Relaxed surfaces of Ta8AsHf4Sb2Bi (Pmm2)

Miller indices refer to the conventional cell with roughly a = 3.6 Å, b = 4.5 Å, c = 19.7 Å. A slab's termination, or an adsorbate's site, needn't be the most stable one. Unless it was free, the lattice is the bulk crystal's, which may come from another functional.

A (001) slab (1 As, 1 Bi, 4 Hf, 2 Sb and 8 Ta atoms), relaxed in r2SCAN with the first 8 atoms held:
16
Lattice="3.5602 0 0 0 4.4861 0 0 0 32.2894" pbc="T T F"
Ta 0 2.243 12.316
Ta 1.78 0 12.457
As 1.78 2.243 14.338
Hf 0 0 14.817
Hf 1.78 2.243 17.096
Sb 0 0 17.687
Ta 0 2.243 19.678
Ta 1.78 0 19.882
Hf 0 2.243 7.764
Sb 1.78 0 7.913
Ta 1.78 2.243 10.034
Ta 0 0 10.224
Ta 1.78 2.243 21.986
Ta 0 0 22.091
Hf 1.78 0 24.281
Bi 0 2.243 24.623
